Relaxed surfaces of SrRuO3 (C2/c)

Miller indices refer to the conventional cell with roughly a = 5.6 Å, b = 9.6 Å, c = 13.9 Å, beta = 92.5°. A slab's termination, or an adsorbate's site, needn't be the most stable one. Unless it was free, the lattice is the bulk crystal's, which may come from another functional.

A (010) slab (54 O, 18 Ru and 18 Sr atoms), relaxed in r2SCAN:
90
Lattice="5.6076 0 0 -0.7815 13.8938 0 0 0 30.0619" pbc="T T F"
O 2.228 10.502 7.809
Sr 4.826 10.892 7.969
O 4.078 8.428 8.182
Ru -0.262 7.144 8.299
O 1.491 7.606 8.269
O 0.627 12.674 8.743
O 3.358 12.874 8.82
O 4.963 5.617 9.216
Ru 2.465 9.082 9.213
Ru 2.054 11.675 9.359
O 0.172 1.147 9.55
Sr 2.779 0.998 9.558
Sr 2.422 5.569 9.673
O 0.895 10.093 10.011
O 3.56 10.495 10.15
O 1.143 3.631 10.32
O 3.978 3.187 10.371
O 2.743 7.904 10.838
Sr 4.854 12.733 10.944
Ru -0.046 2.193 11.014
Ru 5.2 4.683 11
Sr -0.438 8.403 11.15
O 1.8 12.634 11.152
O 0.785 6.156 11.638
O 1.586 1.346 11.842
O 4.394 0.817 11.864
O 3.582 5.519 11.868
Ru 2.394 6.956 12.544
Sr 2.237 10.47 12.485
O -0.187 3.503 12.63
Sr 2.588 3.425 12.73
O 4.993 10.503 12.671
Ru 1.989 13.887 12.709
O 1.195 8.362 13.297
O 3.975 7.8 13.413
O 3.143 12.547 13.54
O 0.364 13.133 13.531
Sr 5.199 5.63 14.129
O 3.011 1.197 14.247
O 2.1 5.827 14.151
Ru -0.424 9.166 14.176
Ru 4.801 11.765 14.239
Sr -0.066 1.35 14.283
O 3.691 10.233 14.938
O 0.703 10.657 14.931
O 1.278 3.286 15.124
O 3.897 3.71 15.132
Ru 2.388 4.818 15.823
O -0.184 8.143 15.816
Sr 2.347 8.297 15.78
Ru 2.771 2.219 15.887
Sr 2.005 12.576 15.934
O 4.512 12.774 15.911
O 0.73 5.6 16.522
O 3.558 6.186 16.533
O 1.562 0.853 16.649
O 4.389 1.415 16.767
Sr 5.001 10.371 17.333
O 2.579 3.556 17.391
Ru 5.183 6.94 17.354
O 2.228 10.449 17.433
Ru 5.589 0.009 17.519
Sr -0.176 3.522 17.577
O 1.201 7.763 18.197
O 4.001 8.292 18.223
O 0.388 12.465 18.194
O 3.199 13.102 18.425
Sr 2.757 1.456 18.912
O 4.996 5.686 18.91
Ru 2.367 9.139 19.049
Sr 2.442 5.786 19.119
Ru 2.005 11.629 19.063
O 0.331 0.957 19.225
O 0.783 10.133 19.691
O 3.555 10.578 19.744
O 1.148 3.547 19.913
O 4.09 3.145 20.052
Sr 4.835 12.515 20.389
Sr -0.414 7.944 20.505
O 2.585 8.093 20.513
Ru 5.249 4.727 20.703
Ru 0.053 2.134 20.85
O 1.768 12.564 20.847
O 0.946 5.926 21.243
O 3.823 5.726 21.32
Ru 2.933 0.196 21.763
O 4.686 0.657 21.794
O 1.666 1.48 21.881
Sr 2.414 3.944 22.093
O -0.184 3.554 22.254
